Relaxed structures from a DFT study of a Ga dangling bond (backed by three N) near the interface of SiO2 on the polar faces of GaN

They can include metastable forms and reference structures, such as a clean host or a free molecule. Learned potentials proposed many of the starting structures, and made any amorphous part.

A reaction's end (FGa79H6N75O73Si33, net moment 1 μB), relaxed in r2SCAN:
267
Lattice="11.4786 0 0 -0.4415 11.4701 0 0.483 -0.349 25.1699" pbc="T T T"
N 2.322 8.875 0.427
N 8.478 7.229 0.512
N 4.617 11.147 0.596
N 9.406 4.209 0.694
N 6.273 4.909 0.737
N 3.246 5.76 0.713
N 0.139 6.505 0.718
N 5.433 8.045 0.682
N 1.915 0.491 0.84
N 1.036 3.497 0.844
N 10.733 9.593 0.819
N 7.745 10.387 0.838
N 10.34 1.214 0.899
N 7.225 1.953 0.888
N 4.141 2.751 0.959
Ga 4.095 9.38 1.213
Ga 8.04 5.457 1.269
Ga 1.904 7.089 1.263
Ga 10.278 7.765 1.255
Ga 7.222 8.581 1.327
Ga 1.053 10.119 1.316
Ga 6.783 0.144 1.385
Ga 3.745 0.913 1.351
Ga 9.005 2.458 1.436
Ga 2.791 4.022 1.434
Ga 11.147 4.764 1.365
Ga 5.024 6.232 1.366
Ga 0.589 1.732 1.497
Ga 5.91 3.215 1.521
Ga 9.479 10.917 1.493
N 1.932 7.075 3.24
N 10.284 7.805 3.242
N 4.126 9.346 3.211
N 6.79 0.149 3.343
N 3.713 0.917 3.325
N 11.179 4.749 3.32
N 8.096 5.52 3.255
N 5.025 6.283 3.305
N 7.226 8.565 3.276
N 1.054 10.099 3.275
N 0.617 1.706 3.414
N 8.989 2.463 3.384
N 5.91 3.217 3.433
N 2.803 4.005 3.365
N 9.453 10.874 3.413
Ga 3.253 5.801 3.939
Ga 0.154 6.551 3.9
Ga 8.542 7.286 3.937
Ga 5.45 8.078 3.917
Ga 2.384 8.844 3.923
Ga 1.946 0.406 3.962
Ga 10.325 1.197 4.029
Ga 7.233 1.928 4.015
Ga 4.125 2.707 3.995
Ga 1.036 3.5 3.998
Ga 9.41 4.262 3.971
Ga 6.354 5.023 3.98
Ga 10.775 9.57 3.95
Ga 7.675 10.343 3.976
Ga 4.582 11.106 3.955
N 1.939 0.408 5.912
N 4.135 2.718 5.94
N 1.045 3.487 5.928
N 9.416 4.258 5.922
N 6.356 5.025 5.927
N 3.279 5.794 5.882
N 0.172 6.55 5.868
N 8.55 7.295 5.899
N 5.476 8.075 5.887
N 2.397 8.853 5.881
N 10.788 9.586 5.903
N 7.689 10.346 5.93
N 4.596 11.113 5.915
N 10.336 1.188 5.97
N 7.234 1.939 5.951
Ga 3.699 0.918 6.541
Ga 2.808 4.022 6.534
Ga 11.193 4.761 6.526
Ga 1.952 7.064 6.497
Ga 10.315 7.815 6.534
Ga 6.807 0.151 6.568
Ga 0.639 1.696 6.576
Ga 9 2.465 6.57
Ga 5.916 3.237 6.557
Ga 8.105 5.527 6.6
Ga 5.036 6.297 6.564
Ga 7.238 8.569 6.571
Ga 4.16 9.332 6.563
Ga 1.064 10.105 6.567
Ga 9.464 10.854 6.568
N 1.981 7.068 8.425
N 6.825 0.156 8.519
N 3.702 0.925 8.483
N 0.669 1.699 8.532
N 9.003 2.451 8.508
N 5.92 3.243 8.506
N 2.802 4.042 8.465
N 11.193 4.749 8.465
N 5.057 6.294 8.527
N 10.311 7.82 8.485
N 7.258 8.573 8.537
N 4.185 9.33 8.532
N 1.074 10.11 8.534
N 9.492 10.853 8.521
N 8.099 5.519 8.569
Ga 4.115 2.748 9.044
Ga 0.211 6.55 9
Ga 10.36 1.192 9.119
Ga 1.059 3.513 9.145
Ga 2.393 8.819 9.136
Ga 4.602 11.152 9.101
Ga 1.972 0.412 9.214
Ga 7.233 1.955 9.15
Ga 9.441 4.227 9.151
Ga 6.326 5.003 9.239
Ga 3.279 5.8 9.157
Ga 8.569 7.3 9.205
Ga 5.518 8.048 9.205
Ga 10.802 9.569 9.197
Ga 7.729 10.359 9.178
N 4.066 2.775 10.931
N 0.275 6.561 10.872
N 10.393 1.198 11.032
N 7.207 1.954 11.105
N 1.022 3.54 11.118
N 9.434 4.196 11.097
N 3.304 5.82 11.08
N 2.437 8.828 11.087
N 7.784 10.377 11.117
N 4.592 11.174 11.061
N 2.005 0.415 11.241
N 8.569 7.277 11.197
N 5.545 8.071 11.23
N 10.845 9.504 11.196
N 6.282 4.974 11.26
Ga 4.195 9.375 11.472
Ga 11.186 4.873 11.596
Ga 10.408 7.645 11.646
Ga 6.841 0.155 11.715
Ga 3.803 1.054 11.708
Ga 0.641 1.726 11.693
Ga 9.011 2.397 11.733
Ga 5.792 3.127 11.705
Ga 9.575 10.881 11.739
Ga 2.818 4.051 11.796
Ga 8.09 5.447 11.773
Ga 1.957 7.033 11.774
Ga 7.323 8.635 11.901
Ga 1.128 10.059 11.88
Ga 4.974 6.294 11.951
O 10.714 6.002 13.096
O 4.919 1.992 13.177
H 1.753 6.914 13.278
O 10.575 -0.187 13.433
O 6.05 11.115 13.396
O 8.873 1.88 13.474
F 1.015 1.959 13.505
O 8.247 5.235 13.568
O 1.376 9.66 13.627
O 7.434 8.896 13.714
O 4.772 6.394 13.785
Si 9.661 5.543 14.247
Si 9.617 0.738 14.346
Si 6.913 10.251 14.449
H 1.057 2.653 14.656
Si 4.985 2.343 14.772
O 6.082 3.554 14.86
Si 2.262 9.452 14.933
O 10.204 4.211 15.002
O 3.09 8.053 14.977
O 3.365 10.655 14.971
O 8.123 11.18 15.037
Si 3.884 6.655 15.102
O 3.521 2.873 15.274
O 2.768 5.421 15.253
O 9.621 6.765 15.308
O 10.455 1.556 15.51
O 0.991 3.217 15.549
O 5.397 1.109 15.719
O 5.857 10.032 15.678
Si 2.521 3.966 15.88
Si 10.761 3.061 15.953
O 7.32 5.797 16.013
Si 4.596 11.004 15.968
Si 6.767 4.261 16.147
O 1.386 9.524 16.277
Si 8.476 6.892 16.429
O 4.719 6.697 16.53
O 8.108 8.459 16.646
O 7.921 3.278 16.709
O 10.374 9.883 16.883
O 5.583 4.355 17.263
O 10.347 3.265 17.508
O 2.421 4.055 17.456
Si 0.378 9.589 17.506
Si 8.894 9.61 17.494
O 4.12 10.779 17.494
O 7.934 10.892 17.717
Si 5.215 5.84 17.836
O 9.049 6.412 17.866
Si 8.789 3.145 18.082
O 0.423 8.171 18.315
O 0.829 10.796 18.513
O 6.533 6.326 18.695
O 8.514 1.755 18.83
Si 2.624 4.804 18.878
O 3.979 5.691 18.861
Si 4.771 -0.192 19.017
Si 7.894 0.27 19.019
O 9.249 9.142 19.013
O 8.34 4.308 19.12
O 1.362 5.775 19.133
Si 8.083 5.916 19.073
O 6.304 0.287 19.168
O 3.873 1.141 19.246
Si 0.923 7.274 19.571
O 2.747 3.593 19.912
O 3.926 10.04 20.003
Si 1.1 -0.197 20.064
O 2.24 7.967 20.202
Si 3.039 2.056 20.297
O 1.579 1.322 20.36
Si 9.33 10.064 20.353
O 8.035 11.029 20.361
O 10.584 11.078 20.44
O 8.548 6.583 20.459
O 11.184 7.1 20.642
Si 2.793 9.313 20.92
O 1.541 10.333 21.032
Si 9.725 7.334 21.293
O 9.426 8.918 21.471
O 3.945 2.196 21.627
O 5.337 0.049 22.323
O 3.222 8.89 22.429
Si 4.835 1.5 22.777
O 9.648 6.743 22.819
O 5.728 8.982 23.396
O 6.066 2.26 23.518
O 4.934 4.485 23.498
O 11.082 4.609 23.528
O 1.11 7.676 23.523
O 9.805 2.244 23.607
O 8.382 4.422 23.625
O 2.345 5.072 23.552
O 1.139 1.2 23.717
O 6.984 6.579 23.653
O 7.807 -0.234 23.785
O 4.295 6.928 23.798
O 8.33 8.65 23.835
Si 2.301 8.711 23.775
Ga 5.616 10.726 23.768
O 9.93 10.665 23.808
O 3.71 1.089 23.937
Ga 0.776 5.917 23.93
Si 8.536 7.064 23.949
O 1.699 10.229 23.853
Si 9.814 3.783 24.04
Ga 6.621 4.019 23.956
Ga 10.876 0.906 24.098
Si 3.796 5.402 24.088
Si 5.75 7.584 24.084
Si 8.465 10.187 24.238
Si 2.339 0.306 24.252
H 7.685 1.57 25.031
H 1.527 3.097 24.99
H 11.159 9.359 24.972
H 4.695 2.422 25.114

A reaction's end (FGa79H6N75O73Si33, net moment 1 μB), relaxed in r2SCAN:
267
Lattice="11.4786 0 0 -0.4415 11.4701 0 0.483 -0.349 25.1699" pbc="T T T"
N 2.332 8.883 0.426
N 8.486 7.236 0.508
N 4.627 11.153 0.597
N 9.413 4.216 0.694
N 6.28 4.915 0.737
N 3.255 5.768 0.712
N 0.147 6.513 0.715
N 5.44 8.05 0.681
N 1.921 0.497 0.842
N 1.043 3.503 0.843
N 10.741 9.598 0.82
N 7.753 10.393 0.841
N 10.347 1.22 0.898
N 7.232 1.96 0.888
N 4.147 2.757 0.958
Ga 4.103 9.386 1.211
Ga 3.752 0.919 1.345
Ga 8.046 5.464 1.264
Ga 1.912 7.098 1.258
Ga 10.284 7.771 1.251
Ga 7.229 8.586 1.323
Ga 1.061 10.124 1.312
Ga 6.79 0.15 1.385
Ga 9.012 2.464 1.431
Ga 2.798 4.03 1.43
Ga 11.154 4.772 1.361
Ga 5.032 6.238 1.364
Ga 0.596 1.738 1.494
Ga 5.917 3.221 1.519
Ga 9.488 10.923 1.492
N 1.939 7.083 3.239
N 10.289 7.812 3.24
N 4.132 9.353 3.212
N 6.796 0.155 3.345
N 3.72 0.924 3.324
N 11.185 4.756 3.318
N 8.101 5.527 3.253
N 5.03 6.29 3.305
N 7.232 8.571 3.276
N 1.06 10.104 3.274
N 0.623 1.711 3.413
N 8.995 2.469 3.382
N 5.916 3.223 3.433
N 2.809 4.012 3.363
N 9.459 10.879 3.414
Ga 3.258 5.808 3.936
Ga 0.161 6.559 3.893
Ga 8.548 7.292 3.933
Ga 5.455 8.085 3.915
Ga 2.39 8.852 3.922
Ga 10.783 9.576 3.948
Ga 1.953 0.41 3.957
Ga 10.329 1.203 4.023
Ga 7.239 1.934 4.013
Ga 4.131 2.712 3.991
Ga 1.042 3.507 3.992
Ga 9.414 4.268 3.963
Ga 6.359 5.03 3.976
Ga 7.681 10.349 3.974
Ga 4.587 11.113 3.955
N 1.946 0.411 5.908
N 4.139 2.723 5.939
N 1.05 3.493 5.924
N 9.415 4.263 5.916
N 6.359 5.032 5.925
N 3.282 5.803 5.882
N 0.178 6.559 5.863
N 8.555 7.301 5.899
N 5.479 8.083 5.888
N 2.402 8.862 5.884
N 10.796 9.592 5.904
N 7.692 10.353 5.932
N 4.6 11.119 5.918
N 10.337 1.191 5.967
N 7.239 1.945 5.952
Ga 3.703 0.923 6.541
Ga 2.814 4.029 6.529
Ga 11.193 4.77 6.509
Ga 1.956 7.074 6.494
Ga 10.32 7.822 6.53
Ga 6.81 0.159 6.568
Ga 0.642 1.696 6.562
Ga 9.005 2.47 6.568
Ga 5.921 3.244 6.552
Ga 8.108 5.533 6.597
Ga 5.041 6.305 6.56
Ga 7.242 8.575 6.567
Ga 4.165 9.341 6.567
Ga 1.07 10.113 6.572
Ga 9.469 10.858 6.565
N 11.184 4.761 8.442
N 1.985 7.084 8.427
N 6.827 0.164 8.523
N 3.703 0.932 8.486
N 0.667 1.693 8.511
N 9.01 2.454 8.509
N 5.926 3.25 8.502
N 2.805 4.049 8.464
N 5.06 6.303 8.525
N 10.317 7.824 8.483
N 7.26 8.579 8.534
N 4.189 9.34 8.543
N 1.08 10.122 8.549
N 9.496 10.849 8.524
N 8.097 5.525 8.569
Ga 4.126 2.749 9.033
Ga 0.215 6.551 8.996
Ga 10.371 1.192 9.117
Ga 1.036 3.507 9.1
Ga 9.442 4.235 9.144
Ga 3.283 5.819 9.143
Ga 2.399 8.832 9.146
Ga 4.602 11.165 9.112
Ga 1.97 0.434 9.239
Ga 7.237 1.964 9.151
Ga 6.324 5.009 9.243
Ga 8.573 7.305 9.2
Ga 5.524 8.054 9.206
Ga 10.812 9.564 9.193
Ga 7.726 10.363 9.168
N 4.075 2.785 10.923
N 0.281 6.564 10.865
N 10.396 1.177 11.032
N 0.995 3.548 11.041
N 7.206 1.969 11.109
N 9.433 4.198 11.094
N 3.307 5.831 11.077
N 2.456 8.832 11.113
N 7.785 10.375 11.12
N 4.603 11.193 11.075
N 8.572 7.283 11.185
N 5.551 8.075 11.233
N 10.859 9.501 11.224
N 2.016 0.434 11.264
N 6.272 4.982 11.264
Ga 4.218 9.39 11.48
Ga 2.775 4.052 11.561
Ga 11.19 4.87 11.596
Ga 9.578 10.878 11.643
Ga 6.852 0.172 11.722
Ga 3.807 1.076 11.742
Ga 9.025 2.395 11.701
Ga 5.791 3.139 11.733
Ga 10.41 7.619 11.667
Ga 8.084 5.454 11.764
Ga 1.952 7.031 11.784
Ga 0.632 1.779 11.872
Ga 7.328 8.628 11.902
Ga 1.168 10.074 11.868
Ga 4.973 6.304 11.978
O 10.687 6.024 13.074
O 4.895 2.032 13.191
F 2.563 3.886 13.317
H 1.721 6.941 13.285
O 8.882 1.746 13.41
O 6.086 11.131 13.404
O 10.174 11.245 13.519
O 8.22 5.288 13.554
O 7.468 8.91 13.714
O 1.236 9.769 13.688
O 4.745 6.438 13.796
H 10.815 10.647 13.953
Si 9.646 5.538 14.242
Si 9.59 0.788 14.457
Si 6.916 10.245 14.46
Si 4.949 2.387 14.805
O 6.061 3.595 14.852
O 10.129 4.167 14.933
O 3.047 8.089 14.932
Si 2.241 9.493 14.936
O 3.368 10.675 14.925
Si 3.864 6.689 15.133
O 8.157 11.148 15.066
O 9.645 6.766 15.303
O 3.543 2.861 15.422
O 2.791 5.477 15.369
O 10.499 1.592 15.511
O 5.439 1.113 15.674
O 0.962 3.402 15.689
O 5.848 10.035 15.672
Si 10.873 3.136 15.932
Si 2.471 3.977 15.907
Si 4.593 11.031 15.944
O 7.347 5.818 16.007
Si 6.746 4.296 16.147
O 1.404 9.596 16.299
Si 8.502 6.903 16.43
O 4.745 6.812 16.535
O 8.143 8.479 16.637
O 7.863 3.272 16.702
O 10.393 9.911 16.85
O 5.573 4.441 17.259
O 10.311 3.309 17.463
O 2.559 4.07 17.507
Si 0.385 9.618 17.524
Si 8.918 9.633 17.49
O 4.101 10.826 17.468
O 7.95 10.906 17.707
Si 5.219 5.926 17.835
O 9.077 6.442 17.87
Si 8.78 3.17 18.044
O 0.435 8.187 18.297
O 0.808 10.82 18.542
O 6.557 6.397 18.678
O 8.521 1.778 18.811
Si 2.679 4.85 18.892
O 4.008 5.79 18.892
Si 4.77 -0.151 18.995
Si 7.904 0.297 19.003
O 9.312 9.193 19.006
O 6.312 0.302 19.137
O 8.319 4.331 19.089
O 1.396 5.808 19.146
Si 8.091 5.941 19.061
O 3.885 1.185 19.246
Si 0.935 7.299 19.565
O 2.803 3.666 19.973
O 3.931 10.079 19.984
Si 1.108 -0.14 20.087
O 2.225 8.033 20.204
O 1.584 1.387 20.343
Si 3.055 2.111 20.297
O 8.046 11.054 20.345
Si 9.348 10.101 20.36
O 8.559 6.598 20.454
O 10.598 11.117 20.492
O 11.19 7.134 20.633
Si 2.803 9.367 20.917
O 1.576 10.415 21.054
Si 9.73 7.356 21.283
O 9.418 8.939 21.465
O 3.95 2.197 21.641
O 5.361 0.057 22.318
O 3.234 8.926 22.426
Si 4.845 1.501 22.778
O 9.658 6.761 22.812
O 5.737 8.989 23.398
O 6.069 2.264 23.532
O 4.947 4.498 23.497
O 11.088 4.617 23.529
O 1.13 7.677 23.513
O 9.811 2.25 23.611
O 8.39 4.431 23.626
O 2.353 5.07 23.557
O 1.15 1.21 23.72
O 6.991 6.586 23.651
O 7.818 -0.224 23.79
O 4.298 6.939 23.795
Si 2.312 8.72 23.767
O 8.335 8.658 23.838
Ga 5.628 10.733 23.766
O 9.941 10.67 23.812
O 3.726 1.072 23.941
Ga 0.786 5.923 23.924
Si 8.545 7.071 23.942
O 1.688 10.228 23.864
Si 9.821 3.79 24.038
Ga 6.63 4.024 23.953
Ga 10.886 0.912 24.095
Si 3.804 5.409 24.085
Si 5.757 7.589 24.081
Si 8.474 10.194 24.239
Si 2.345 0.307 24.252
H 7.689 1.576 25.032
H 1.535 3.103 24.989
H 11.167 9.368 24.973
H 4.708 2.43 25.112

A reaction's end (FGa79H6N75O73Si33, net moment 1 μB), relaxed in r2SCAN:
267
Lattice="11.4786 0 0 -0.4415 11.4701 0 0.483 -0.349 25.1699" pbc="T T T"
N 2.281 8.872 0.426
N 8.442 7.229 0.502
N 4.576 11.133 0.585
N 9.36 4.208 0.691
N 6.23 4.907 0.733
N 3.202 5.759 0.705
N 0.096 6.504 0.705
N 5.394 8.034 0.673
N 1.869 0.486 0.838
N 0.99 3.497 0.839
N 10.691 9.587 0.814
N 7.704 10.372 0.821
N 10.295 1.212 0.896
N 7.176 1.949 0.879
N 4.088 2.751 0.951
Ga 10.234 7.76 1.245
Ga 4.053 9.37 1.204
Ga 3.702 0.909 1.329
Ga 7.993 5.459 1.259
Ga 1.858 7.085 1.254
Ga 7.179 8.57 1.315
Ga 1.008 10.115 1.31
Ga 6.741 0.135 1.363
Ga 8.954 2.456 1.421
Ga 2.742 4.024 1.43
Ga 11.1 4.765 1.353
Ga 4.976 6.226 1.361
Ga 0.545 1.731 1.487
Ga 5.859 3.211 1.51
Ga 9.434 10.911 1.478
N 8.035 5.525 3.249
N 1.874 7.071 3.236
N 10.228 7.802 3.235
N 4.067 9.342 3.203
N 6.729 0.148 3.322
N 3.66 0.919 3.309
N 11.124 4.753 3.312
N 4.96 6.281 3.301
N 7.167 8.561 3.266
N 1 10.095 3.269
N 0.563 1.708 3.406
N 8.926 2.467 3.372
N 5.845 3.22 3.423
N 2.744 4.007 3.363
N 9.395 10.87 3.401
Ga 1.896 0.405 3.942
Ga 3.191 5.802 3.944
Ga 0.098 6.553 3.895
Ga 8.485 7.29 3.929
Ga 5.388 8.075 3.908
Ga 2.326 8.837 3.919
Ga 10.72 9.566 3.936
Ga 4.521 11.105 3.941
Ga 10.264 1.198 3.998
Ga 7.165 1.926 3.993
Ga 4.063 2.705 3.989
Ga 0.977 3.504 3.988
Ga 9.351 4.268 3.95
Ga 6.289 5.025 3.97
Ga 7.609 10.343 3.952
N 1.881 0.408 5.891
N 10.259 1.193 5.94
N 7.147 1.944 5.929
N 4.059 2.72 5.94
N 0.974 3.493 5.924
N 9.348 4.275 5.904
N 6.276 5.031 5.919
N 3.2 5.797 5.894
N 0.102 6.554 5.871
N 8.483 7.308 5.898
N 5.398 8.073 5.876
N 2.327 8.843 5.879
N 10.725 9.583 5.893
N 7.604 10.352 5.903
N 4.521 11.114 5.902
Ga 3.635 0.917 6.545
Ga 0.571 1.687 6.527
Ga 8.913 2.477 6.514
Ga 2.737 4.022 6.541
Ga 11.124 4.77 6.518
Ga 1.874 7.066 6.521
Ga 10.25 7.817 6.535
Ga 1.007 10.108 6.547
Ga 9.382 10.852 6.511
Ga 6.724 0.157 6.558
Ga 5.837 3.245 6.551
Ga 8.025 5.536 6.574
Ga 4.959 6.304 6.572
Ga 7.152 8.579 6.551
Ga 4.088 9.336 6.562
N 8.895 2.481 8.44
N 6.735 0.168 8.51
N 3.633 0.928 8.496
N 0.58 1.671 8.477
N 5.829 3.259 8.505
N 2.712 4.035 8.486
N 11.118 4.757 8.471
N 8.005 5.535 8.542
N 4.961 6.303 8.537
N 1.88 7.068 8.464
N 10.242 7.832 8.513
N 7.151 8.593 8.51
N 4.098 9.337 8.514
N 1.019 10.123 8.513
N 9.397 10.853 8.456
Ga 10.241 1.207 8.989
Ga 7.144 1.969 9.13
Ga 4.041 2.744 9.056
Ga 0.955 3.46 9.094
Ga 9.345 4.24 9.098
Ga 0.127 6.544 9.057
Ga 8.449 7.321 9.146
Ga 10.742 9.629 9.123
Ga 7.64 10.372 9.141
Ga 1.9 0.419 9.2
Ga 6.239 5.019 9.244
Ga 3.192 5.808 9.172
Ga 5.407 8.075 9.24
Ga 2.335 8.832 9.172
Ga 4.519 11.127 9.15
N 10.211 1.228 10.87
N 3.982 2.795 10.961
N 9.344 4.219 11.034
N 0.105 6.539 11.002
N 7.124 1.991 11.084
N 0.891 3.41 11.072
N 3.184 5.799 11.116
N 8.467 7.325 11.145
N 2.342 8.814 11.083
N 7.713 10.399 11.086
N 4.522 11.172 11.091
N 5.454 8.065 11.206
N 10.79 9.615 11.152
N 1.929 0.432 11.262
N 6.227 4.991 11.282
Ga 10.267 7.822 11.397
Ga 11.099 4.761 11.54
Ga 2.661 4.021 11.611
Ga 9.494 10.962 11.647
Ga 6.756 0.18 11.674
Ga 3.756 1.052 11.72
Ga 0.431 1.575 11.653
Ga 8.909 2.435 11.682
Ga 5.725 3.151 11.745
Ga 8.047 5.492 11.728
Ga 1.867 7.07 11.824
Ga 7.194 8.664 11.862
Ga 4.092 9.369 11.878
Ga 1.116 10.064 11.91
Ga 4.903 6.32 11.959
O 10.962 0.307 13.148
O 4.886 2.109 13.208
H 1.666 6.967 13.333
O 6.73 -0.009 13.444
F 2.168 3.993 13.354
O 11.187 5.171 13.442
O 8.571 5.371 13.448
O 9.081 2.086 13.464
O 7.402 9.016 13.643
O 1.416 9.755 13.675
H 0.566 4.899 13.835
O 4.772 6.3 13.793
Si 9.886 0.931 14.26
Si 9.811 5.336 14.413
Si 7.083 10.43 14.382
Si 5 2.448 14.817
O 8.519 11.159 14.764
O 6.185 3.587 14.886
O 3.208 8.094 14.927
Si 2.391 9.495 14.925
O 3.511 10.682 14.969
Si 3.951 6.676 15.138
O 3.563 2.978 15.328
O 9.875 6.699 15.295
O 9.932 4.085 15.377
O 2.793 5.546 15.425
O 10.709 1.579 15.5
O 6.096 10.267 15.675
O 5.42 1.208 15.752
O 0.949 3.563 15.776
Si 2.511 4.037 15.944
O 7.569 5.717 15.985
Si 4.723 11.089 15.971
Si 10.925 3.058 16.128
Si 6.889 4.227 16.204
O 1.547 9.524 16.296
Si 8.7 6.84 16.424
O 4.878 6.775 16.513
O 8.322 8.414 16.604
O 7.913 3.154 16.843
O 10.528 9.88 16.886
O 5.695 4.43 17.281
O 2.701 4.038 17.529
Si 0.529 9.585 17.515
Si 9.052 9.583 17.489
O 4.229 10.789 17.482
O 10.404 3.082 17.674
O 8.095 10.877 17.711
Si 5.341 5.918 17.832
O 9.23 6.371 17.879
Si 8.837 3.068 18.181
O 0.543 8.173 18.336
O 0.972 10.799 18.513
O 6.693 6.394 18.646
Si 2.806 4.844 18.905
O 4.129 5.794 18.891
Si 4.853 -0.206 19.019
Si 7.991 0.195 19.046
O 8.544 1.708 18.976
O 9.387 9.1 19.007
O 1.514 5.789 19.137
Si 8.211 5.913 19.066
O 6.404 0.183 19.178
O 8.413 4.302 19.157
O 3.999 1.153 19.273
Si 1.024 7.261 19.591
Si 1.194 -0.15 20.04
O 2.923 3.657 19.976
O 3.979 10.031 20.002
O 1.656 1.383 20.287
Si 3.133 2.091 20.285
O 2.288 7.995 20.276
Si 9.461 10.028 20.345
O 8.122 10.922 20.374
O 10.673 11.097 20.392
O 8.643 6.594 20.458
O 11.279 7.027 20.651
Si 2.844 9.356 20.951
O 1.626 10.417 21.054
Si 9.828 7.308 21.303
O 9.607 8.903 21.477
O 3.959 2.187 21.666
O 5.345 0.037 22.318
O 3.236 8.951 22.483
Si 4.832 1.472 22.8
O 9.678 6.728 22.835
O 5.74 8.961 23.384
O 4.904 4.468 23.501
O 11.064 4.577 23.534
O 2.314 5.059 23.546
O 1.102 7.66 23.498
O 6.043 2.239 23.567
O 9.757 2.234 23.611
O 8.352 4.419 23.616
O 6.975 6.572 23.643
O 1.111 1.211 23.718
O 7.779 -0.239 23.785
O 4.275 6.914 23.783
O 8.336 8.647 23.791
Si 2.264 8.717 23.779
Ga 5.594 10.698 23.763
O 9.906 10.668 23.806
O 3.693 1.029 23.941
Ga 0.745 5.907 23.913
Si 8.529 7.061 23.928
O 1.609 10.214 23.868
Si 9.778 3.775 24.035
Ga 6.593 4.011 23.954
Ga 10.846 0.908 24.091
Si 3.765 5.392 24.077
Si 5.732 7.565 24.072
Si 2.296 0.292 24.247
Si 8.44 10.179 24.22
H 7.628 1.571 25.023
H 1.483 3.098 24.984
H 11.121 9.357 24.966
H 4.648 2.434 25.106
